Relaxed structures from a DFT study of ZnEt2 adsorbed on bare Ir(111)

They can include metastable forms and reference structures, such as a clean host or a free molecule. Learned potentials proposed many of the starting structures, and made any amorphous part.

A slab (C4H10Ir64Zn), relaxed in r2SCAN+rVV10 with the first 32 atoms held:
79
Lattice="10.8437 0 0 -5.4218 9.3909 0 0 0 31" pbc="T T F"
Ir 0 1.565 5
Ir 2.711 1.565 5
Ir 5.422 1.565 5
Ir 8.133 1.565 5
Ir -1.355 3.913 5
Ir 1.355 3.913 5
Ir 4.066 3.913 5
Ir 6.777 3.913 5
Ir -2.711 6.261 5
Ir 0 6.261 5
Ir 2.711 6.261 5
Ir 5.422 6.261 5
Ir -4.066 8.608 5
Ir -1.355 8.608 5
Ir 1.355 8.608 5
Ir 4.066 8.608 5
Ir 1.355 0.783 7.213
Ir 4.066 0.783 7.213
Ir 6.777 0.783 7.213
Ir 9.488 0.783 7.213
Ir 0 3.13 7.213
Ir 2.711 3.13 7.213
Ir 5.422 3.13 7.213
Ir 8.133 3.13 7.213
Ir -1.355 5.478 7.213
Ir 1.355 5.478 7.213
Ir 4.066 5.478 7.213
Ir 6.777 5.478 7.213
Ir -2.711 7.826 7.213
Ir 0 7.826 7.213
Ir 2.711 7.826 7.213
Ir 5.422 7.826 7.213
Ir -1.351 2.347 9.392
Ir 1.362 2.342 9.39
Ir 4.074 2.346 9.39
Ir 6.781 2.351 9.396
Ir -2.71 4.697 9.386
Ir 0.004 4.696 9.392
Ir 2.721 4.695 9.388
Ir 5.428 4.71 9.409
Ir -1.36 7.04 9.398
Ir 1.362 7.04 9.395
Ir 4.084 7.035 9.411
Ir 6.774 7.032 9.419
Ir -5.415 9.381 9.388
Ir -2.708 9.377 9.395
Ir 0.003 9.386 9.38
Ir 2.717 9.384 9.394
Ir 0.003 1.568 11.561
Ir 2.715 1.57 11.568
Ir 5.425 1.564 11.561
Ir 8.133 1.564 11.564
Ir -1.349 3.91 11.562
Ir 1.357 3.908 11.56
Ir 4.057 3.899 11.555
Ir 6.79 3.902 11.559
Ir -2.698 6.242 11.592
Ir 0.007 6.254 11.569
Ir 2.695 6.253 11.556
Ir -4.085 8.629 11.572
Ir -1.326 8.62 11.575
Ir 1.359 8.61 11.561
Ir 4.065 8.623 11.56
Ir 5.41 6.247 11.71
Zn -2.626 7.832 13.66
C 5.206 6.259 13.829
H 4.135 6.191 14.042
H 5.528 7.255 14.149
H 5.622 4.174 14.29
H 7.038 5.223 14.399
C 5.959 5.175 14.576
H 2.577 1.075 15.13
H 0.975 0.359 15.195
C -2.831 8.321 15.538
C 1.972 0.322 15.642
H 5.793 5.283 15.655
H -3.449 7.563 16.026
H -1.838 8.285 15.994
H 1.874 0.638 16.686

A slab (C4H10Ir64Zn), relaxed in r2SCAN+rVV10 with the first 32 atoms held:
79
Lattice="10.8437 0 0 -5.4218 9.3909 0 0 0 31" pbc="T T F"
Ir 0 1.565 5
Ir 2.711 1.565 5
Ir 5.422 1.565 5
Ir 8.133 1.565 5
Ir -1.355 3.913 5
Ir 1.355 3.913 5
Ir 4.066 3.913 5
Ir 6.777 3.913 5
Ir -2.711 6.261 5
Ir 0 6.261 5
Ir 2.711 6.261 5
Ir 5.422 6.261 5
Ir -4.066 8.608 5
Ir -1.355 8.608 5
Ir 1.355 8.608 5
Ir 4.066 8.608 5
Ir 1.355 0.783 7.213
Ir 4.066 0.783 7.213
Ir 6.777 0.783 7.213
Ir 9.488 0.783 7.213
Ir 0 3.13 7.213
Ir 2.711 3.13 7.213
Ir 5.422 3.13 7.213
Ir 8.133 3.13 7.213
Ir -1.355 5.478 7.213
Ir 1.355 5.478 7.213
Ir 4.066 5.478 7.213
Ir 6.777 5.478 7.213
Ir -2.711 7.826 7.213
Ir 0 7.826 7.213
Ir 2.711 7.826 7.213
Ir 5.422 7.826 7.213
Ir -1.349 2.348 9.38
Ir 1.362 2.344 9.395
Ir 4.072 2.34 9.388
Ir 6.782 2.342 9.39
Ir -2.697 4.699 9.395
Ir 0 4.701 9.398
Ir 2.712 4.692 9.391
Ir 5.43 4.693 9.39
Ir -4.055 7.043 9.388
Ir 1.354 7.041 9.387
Ir 4.069 7.04 9.392
Ir -1.347 7.052 9.418
Ir -5.413 9.39 9.394
Ir -2.695 9.38 9.411
Ir -0.009 9.379 9.409
Ir 2.71 9.386 9.396
Ir 0.001 1.562 11.562
Ir 2.709 1.583 11.556
Ir 5.429 1.581 11.555
Ir 8.136 1.563 11.561
Ir -1.351 3.883 11.577
Ir 1.365 3.911 11.569
Ir 4.072 3.914 11.56
Ir 6.775 3.907 11.568
Ir -2.738 6.268 11.571
Ir 0.023 6.259 11.592
Ir 2.717 6.257 11.562
Ir 5.421 6.258 11.561
Ir -4.079 8.603 11.56
Ir 1.372 8.603 11.559
Ir 4.068 8.609 11.563
Ir -1.349 8.626 11.71
Zn -1.329 5.402 13.661
C -1.454 8.804 13.829
H 3.474 0.366 14.041
H -2.139 8.015 14.153
H 5.969 0.135 14.281
H 0.381 7.772 14.391
C -0.135 8.72 14.57
H 7.003 4.597 15.153
H 7.047 6.351 15.207
C -1.851 5.412 15.541
C 7.471 5.449 15.656
H -0.308 8.807 15.65
H -1.434 4.511 15.999
H -1.385 6.276 16.022
H 7.149 5.424 16.702

A slab (C4H10Ir64Zn), relaxed in r2SCAN+rVV10 with the first 32 atoms held:
79
Lattice="10.8437 0 0 -5.4218 9.3909 0 0 0 31" pbc="T T F"
Ir 0 1.565 5
Ir 2.711 1.565 5
Ir 5.422 1.565 5
Ir 8.133 1.565 5
Ir -1.355 3.913 5
Ir 1.355 3.913 5
Ir 4.066 3.913 5
Ir 6.777 3.913 5
Ir -2.711 6.261 5
Ir 0 6.261 5
Ir 2.711 6.261 5
Ir 5.422 6.261 5
Ir -4.066 8.608 5
Ir -1.355 8.608 5
Ir 1.355 8.608 5
Ir 4.066 8.608 5
Ir 1.355 0.783 7.213
Ir 4.066 0.783 7.213
Ir 6.777 0.783 7.213
Ir 9.488 0.783 7.213
Ir 0 3.13 7.213
Ir 2.711 3.13 7.213
Ir 5.422 3.13 7.213
Ir 8.133 3.13 7.213
Ir -1.355 5.478 7.213
Ir 1.355 5.478 7.213
Ir 4.066 5.478 7.213
Ir 6.777 5.478 7.213
Ir -2.711 7.826 7.213
Ir 0 7.826 7.213
Ir 2.711 7.826 7.213
Ir 5.422 7.826 7.213
Ir -1.349 2.348 9.381
Ir 1.362 2.342 9.393
Ir 4.073 2.34 9.387
Ir 6.784 2.344 9.392
Ir -2.696 4.702 9.398
Ir 0.001 4.698 9.395
Ir 2.715 4.692 9.391
Ir 5.432 4.692 9.391
Ir -4.056 7.043 9.388
Ir 1.354 7.041 9.386
Ir 4.073 7.04 9.392
Ir -1.35 7.051 9.418
Ir -5.409 9.388 9.397
Ir -2.692 9.381 9.411
Ir -0.006 9.379 9.409
Ir 2.713 9.388 9.393
Ir 0.002 1.564 11.561
Ir 2.712 1.583 11.557
Ir 5.431 1.581 11.555
Ir 8.138 1.562 11.562
Ir -1.35 3.883 11.578
Ir 1.367 3.909 11.567
Ir 4.073 3.914 11.56
Ir 6.778 3.909 11.57
Ir -2.728 6.264 11.589
Ir 0.032 6.262 11.575
Ir 2.717 6.259 11.563
Ir 5.422 6.256 11.561
Ir -4.074 8.603 11.559
Ir 1.377 8.601 11.559
Ir 4.069 8.609 11.563
Ir -1.35 8.625 11.709
Zn -1.395 5.4 13.661
C -1.255 8.806 13.829
H 4.673 0.362 14.037
H -0.581 8.009 14.159
H 2.177 0.168 14.276
H -3.106 7.801 14.388
C -2.577 8.742 14.567
H 1.059 4.48 15.186
H 1.1 6.235 15.224
C -0.891 5.394 15.546
H -2.405 8.826 15.647
C 0.629 5.358 15.676
H -1.356 4.517 16.005
H -1.32 6.282 16.016
H 0.938 5.327 16.727

A slab (C4H10Ir64Zn), relaxed in r2SCAN+rVV10 with the first 32 atoms held:
79
Lattice="10.8437 0 0 -5.4218 9.3909 0 0 0 31" pbc="T T F"
Ir 0 1.565 5
Ir 2.711 1.565 5
Ir 5.422 1.565 5
Ir 8.133 1.565 5
Ir -1.355 3.913 5
Ir 1.355 3.913 5
Ir 4.066 3.913 5
Ir 6.777 3.913 5
Ir -2.711 6.261 5
Ir 0 6.261 5
Ir 2.711 6.261 5
Ir 5.422 6.261 5
Ir -4.066 8.608 5
Ir -1.355 8.608 5
Ir 1.355 8.608 5
Ir 4.066 8.608 5
Ir 1.355 0.783 7.213
Ir 4.066 0.783 7.213
Ir 6.777 0.783 7.213
Ir 9.488 0.783 7.213
Ir 0 3.13 7.213
Ir 2.711 3.13 7.213
Ir 5.422 3.13 7.213
Ir 8.133 3.13 7.213
Ir -1.355 5.478 7.213
Ir 1.355 5.478 7.213
Ir 4.066 5.478 7.213
Ir 6.777 5.478 7.213
Ir -2.711 7.826 7.213
Ir 0 7.826 7.213
Ir 2.711 7.826 7.213
Ir 5.422 7.826 7.213
Ir 4.072 2.344 9.388
Ir 6.789 2.347 9.387
Ir -1.348 2.353 9.393
Ir 1.359 2.351 9.393
Ir -2.7 4.697 9.405
Ir 0.002 4.709 9.408
Ir 2.712 4.695 9.391
Ir 5.43 4.697 9.386
Ir -4.055 7.037 9.393
Ir -1.34 7.029 9.411
Ir 1.347 7.032 9.411
Ir 4.071 7.04 9.395
Ir -5.414 9.388 9.39
Ir -2.704 9.382 9.392
Ir 0.006 9.38 9.391
Ir 2.715 9.387 9.393
Ir 0.005 1.561 11.564
Ir 2.717 1.561 11.561
Ir 5.426 1.562 11.562
Ir 8.142 1.557 11.567
Ir -1.336 3.895 11.579
Ir 1.37 3.899 11.559
Ir 4.07 3.906 11.56
Ir 6.747 3.892 11.571
Ir -2.718 6.278 11.59
Ir 2.735 6.256 11.558
Ir 5.416 6.266 11.565
Ir -4.063 8.609 11.565
Ir -1.355 8.62 11.561
Ir 1.364 8.624 11.556
Ir 4.071 8.611 11.564
Ir 0.026 6.262 11.702
Zn 8.026 4.71 13.657
C 0.133 6.403 13.825
H 0.748 7.281 14.046
H -0.884 6.64 14.153
H 1.699 4.956 14.253
H 0.066 4.293 14.365
C 0.671 5.186 14.549
H 7.537 2.092 15.084
H 9.268 2.381 15.18
C 8.056 4.164 15.531
C 8.305 2.661 15.616
H 0.674 5.366 15.632
H 7.092 4.44 15.965
H -2.011 4.736 16.045
H 8.306 2.315 16.655

A slab (C4H10Ir64Zn), relaxed in r2SCAN+rVV10 with the first 32 atoms held:
79
Lattice="10.8437 0 0 -5.4218 9.3909 0 0 0 31" pbc="T T F"
Ir 0 1.565 5
Ir 2.711 1.565 5
Ir 5.422 1.565 5
Ir 8.133 1.565 5
Ir -1.355 3.913 5
Ir 1.355 3.913 5
Ir 4.066 3.913 5
Ir 6.777 3.913 5
Ir -2.711 6.261 5
Ir 0 6.261 5
Ir 2.711 6.261 5
Ir 5.422 6.261 5
Ir -4.066 8.608 5
Ir -1.355 8.608 5
Ir 1.355 8.608 5
Ir 4.066 8.608 5
Ir 1.355 0.783 7.213
Ir 4.066 0.783 7.213
Ir 6.777 0.783 7.213
Ir 9.488 0.783 7.213
Ir 0 3.13 7.213
Ir 2.711 3.13 7.213
Ir 5.422 3.13 7.213
Ir 8.133 3.13 7.213
Ir -1.355 5.478 7.213
Ir 1.355 5.478 7.213
Ir 4.066 5.478 7.213
Ir 6.777 5.478 7.213
Ir -2.711 7.826 7.213
Ir 0 7.826 7.213
Ir 2.711 7.826 7.213
Ir 5.422 7.826 7.213
Ir 0.009 0.001 9.387
Ir 2.722 0.002 9.405
Ir 5.424 0.014 9.407
Ir 8.134 0 9.391
Ir -1.351 2.344 9.396
Ir 1.366 2.342 9.393
Ir 4.082 2.333 9.412
Ir 6.769 2.336 9.412
Ir -2.706 4.692 9.393
Ir 0.008 4.693 9.39
Ir 2.718 4.687 9.391
Ir 5.427 4.685 9.391
Ir -4.054 7.043 9.387
Ir -1.347 7.049 9.392
Ir 1.359 7.047 9.393
Ir 4.072 7.04 9.388
Ir -0.006 1.571 11.565
Ir 2.704 1.583 11.59
Ir 8.157 1.561 11.558
Ir -1.35 3.916 11.564
Ir 1.359 3.913 11.565
Ir 4.066 3.925 11.56
Ir 6.787 3.929 11.556
Ir -2.702 6.253 11.567
Ir 0.005 6.257 11.563
Ir 2.717 6.257 11.561
Ir 5.426 6.257 11.561
Ir -4.096 8.588 11.572
Ir -1.334 8.591 11.579
Ir 1.37 8.595 11.558
Ir 4.07 8.602 11.56
Ir 5.449 1.567 11.702
Zn 2.616 0.006 13.656
C 5.557 1.721 13.824
H 6.145 2.618 14.042
H 4.534 1.928 14.155
H 7.172 0.331 14.261
H 0.141 9 14.363
C 6.134 0.523 14.551
H -3.231 6.78 15.1
H -1.506 7.104 15.193
C -2.753 8.865 15.534
H 6.124 0.701 15.634
C -2.474 7.368 15.628
H 3.436 0.065 16.04
H -3.72 9.125 15.972
H -2.467 7.028 16.669

A slab (C4H10Ir64Zn), relaxed in r2SCAN+rVV10 with the first 32 atoms held:
79
Lattice="10.8437 0 0 -5.4218 9.3909 0 0 0 31" pbc="T T F"
Ir 0 1.565 5
Ir 2.711 1.565 5
Ir 5.422 1.565 5
Ir 8.133 1.565 5
Ir -1.355 3.913 5
Ir 1.355 3.913 5
Ir 4.066 3.913 5
Ir 6.777 3.913 5
Ir -2.711 6.261 5
Ir 0 6.261 5
Ir 2.711 6.261 5
Ir 5.422 6.261 5
Ir -4.066 8.608 5
Ir -1.355 8.608 5
Ir 1.355 8.608 5
Ir 4.066 8.608 5
Ir 1.355 0.783 7.213
Ir 4.066 0.783 7.213
Ir 6.777 0.783 7.213
Ir 9.488 0.783 7.213
Ir 0 3.13 7.213
Ir 2.711 3.13 7.213
Ir 5.422 3.13 7.213
Ir 8.133 3.13 7.213
Ir -1.355 5.478 7.213
Ir 1.355 5.478 7.213
Ir 4.066 5.478 7.213
Ir 6.777 5.478 7.213
Ir -2.711 7.826 7.213
Ir 0 7.826 7.213
Ir 2.711 7.826 7.213
Ir 5.422 7.826 7.213
Ir -1.348 2.349 9.393
Ir 1.358 2.349 9.392
Ir 4.074 2.344 9.392
Ir 6.789 2.349 9.396
Ir -2.702 4.689 9.396
Ir 0.004 4.703 9.402
Ir 2.713 4.694 9.392
Ir 5.426 4.694 9.385
Ir -4.053 7.038 9.395
Ir -1.34 7.03 9.412
Ir 1.349 7.032 9.41
Ir 4.067 7.04 9.394
Ir -5.416 9.389 9.391
Ir -2.702 9.383 9.393
Ir 0.008 9.386 9.392
Ir 2.714 9.384 9.387
Ir 8.14 1.54 11.583
Ir 0.012 1.558 11.568
Ir 2.714 1.564 11.563
Ir 5.419 1.563 11.565
Ir -1.337 3.917 11.566
Ir 1.37 3.902 11.558
Ir 4.07 3.91 11.562
Ir 6.763 3.92 11.591
Ir -2.72 6.263 11.565
Ir 2.73 6.255 11.56
Ir 5.425 6.261 11.562
Ir -4.065 8.608 11.565
Ir -1.358 8.619 11.561
Ir 1.366 8.617 11.557
Ir 4.074 8.607 11.562
Ir 0.009 6.266 11.698
Zn 8.094 3.146 13.662
C 0.021 6.272 13.824
H -0.867 5.71 14.126
H 0.898 5.691 14.119
H -0.846 8.232 14.216
H 0.922 8.221 14.196
C 0.037 7.636 14.479
H -0.532 1.575 15.014
H -0.007 3.251 14.978
C -0.656 2.545 15.504
C 8.731 3.001 15.502
H 0.05 7.53 15.572
H 8.083 2.292 16.024
H -2.233 3.977 15.978
H -0.27 2.444 16.525

A slab (C4H10Ir64Zn), relaxed in rev-vdW-DF2 with the first 32 atoms held:
79
Lattice="10.9141 0 0 -5.4571 9.4519 0 0 0 31.2015" pbc="T T F"
Ir 0 1.575 5.032
Ir 2.729 1.575 5.032
Ir 5.457 1.575 5.032
Ir 8.186 1.575 5.032
Ir -1.364 3.938 5.032
Ir 1.364 3.938 5.032
Ir 4.092 3.938 5.032
Ir 6.821 3.938 5.032
Ir -2.729 6.302 5.032
Ir 0 6.302 5.032
Ir 2.729 6.302 5.032
Ir 5.457 6.302 5.032
Ir -4.092 8.664 5.032
Ir -1.364 8.664 5.032
Ir 1.364 8.664 5.032
Ir 4.092 8.664 5.032
Ir 1.364 0.788 7.26
Ir 4.092 0.788 7.26
Ir 6.821 0.788 7.26
Ir 9.55 0.788 7.26
Ir 0 3.15 7.26
Ir 2.729 3.15 7.26
Ir 5.457 3.15 7.26
Ir 8.186 3.15 7.26
Ir -1.364 5.514 7.26
Ir 1.364 5.514 7.26
Ir 4.092 5.514 7.26
Ir 6.821 5.514 7.26
Ir -2.729 7.877 7.26
Ir 0 7.877 7.26
Ir 2.729 7.877 7.26
Ir 5.457 7.877 7.26
Ir 5.46 4.725 9.447
Ir 2.731 9.446 9.449
Ir -1.358 2.364 9.454
Ir 1.365 2.364 9.453
Ir 4.1 2.36 9.452
Ir 6.831 2.364 9.457
Ir -2.72 4.72 9.457
Ir 0.003 4.735 9.466
Ir 2.729 4.725 9.452
Ir -4.081 7.085 9.455
Ir -1.349 7.076 9.473
Ir 1.356 7.078 9.471
Ir 4.093 7.086 9.454
Ir -5.452 9.45 9.451
Ir -2.721 9.445 9.453
Ir 0.007 9.447 9.452
Ir 0.011 1.568 11.643
Ir 2.731 1.574 11.638
Ir 5.453 1.574 11.64
Ir -1.351 3.94 11.644
Ir 1.378 3.928 11.634
Ir 4.095 3.936 11.637
Ir -2.74 6.305 11.641
Ir 2.747 6.296 11.636
Ir 5.459 6.302 11.638
Ir -4.093 8.665 11.64
Ir -1.368 8.676 11.636
Ir 1.372 8.673 11.633
Ir 4.099 8.663 11.638
Ir 8.193 1.552 11.657
Ir 6.806 3.946 11.663
Ir 0.007 6.308 11.776
Zn 8.133 3.157 13.775
C 0.009 6.299 13.914
H 0.874 5.682 14.204
H -0.903 5.757 14.206
H 0.968 8.227 14.306
H -0.811 8.283 14.336
C 0.064 7.658 14.588
H -0.714 1.565 15.415
H -0.141 3.241 15.393
C 8.608 3.049 15.684
H 0.081 7.534 15.687
C -0.869 2.56 15.861
H 8.457 4.053 16.111
H 7.88 2.37 16.152
H -0.605 2.483 16.93

A slab (C4H10Ir64Zn), relaxed in vdW-DF2 with the first 32 atoms held:
79
Lattice="11.2731 0 0 -5.6365 9.7628 0 0 0 32.2276" pbc="T T F"
Ir 0 1.627 5.198
Ir 2.818 1.627 5.198
Ir 5.637 1.627 5.198
Ir 8.455 1.627 5.198
Ir -1.409 4.068 5.198
Ir 1.409 4.068 5.198
Ir 4.227 4.068 5.198
Ir 7.045 4.068 5.198
Ir -2.818 6.509 5.198
Ir 0 6.509 5.198
Ir 2.818 6.509 5.198
Ir 5.637 6.509 5.198
Ir -4.227 8.949 5.198
Ir -1.409 8.949 5.198
Ir 1.409 8.949 5.198
Ir 4.227 8.949 5.198
Ir 1.409 0.814 7.499
Ir 4.227 0.814 7.499
Ir 7.045 0.814 7.499
Ir 9.864 0.814 7.499
Ir 0 3.254 7.499
Ir 2.818 3.254 7.499
Ir 5.637 3.254 7.499
Ir 8.455 3.254 7.499
Ir -1.409 5.695 7.499
Ir 1.409 5.695 7.499
Ir 4.227 5.695 7.499
Ir 7.045 5.695 7.499
Ir -2.818 8.136 7.499
Ir 0 8.136 7.499
Ir 2.818 8.136 7.499
Ir 5.637 8.136 7.499
Ir 0.001 0 9.756
Ir -1.406 2.446 9.762
Ir 1.406 2.446 9.759
Ir 4.232 2.439 9.757
Ir 7.054 2.444 9.765
Ir -2.81 4.877 9.766
Ir 0 4.898 9.774
Ir 2.814 4.884 9.759
Ir 5.638 4.882 9.75
Ir -4.217 7.318 9.761
Ir -1.393 7.308 9.78
Ir 1.394 7.309 9.779
Ir 4.222 7.321 9.761
Ir -2.813 9.755 9.758
Ir 0.005 9.757 9.758
Ir 2.817 9.757 9.753
Ir 0.012 1.619 12.023
Ir 2.818 1.627 12.019
Ir 5.627 1.625 12.02
Ir 8.462 1.598 12.048
Ir -1.392 4.074 12.026
Ir 1.421 4.058 12.014
Ir 4.23 4.065 12.018
Ir -2.83 6.516 12.02
Ir 2.833 6.503 12.017
Ir 5.637 6.51 12.018
Ir -4.232 8.951 12.02
Ir -1.413 8.962 12.014
Ir 1.414 8.96 12.01
Ir 4.232 8.95 12.018
Ir 7.024 4.078 12.056
Ir 0.006 6.52 12.248
Zn 8.377 3.263 14.233
C -0.004 6.471 14.43
H 0.841 5.834 14.696
H -0.924 5.949 14.696
H 0.992 8.365 14.909
H -0.774 8.462 14.927
C 0.079 7.817 15.157
H -0.272 3.588 15.95
H -0.688 1.875 15.966
C 8.853 3.206 16.191
H 0.081 7.643 16.242
C -0.937 2.847 16.401
H 8.187 2.472 16.649
H 8.609 4.19 16.599
H -0.698 2.798 17.469
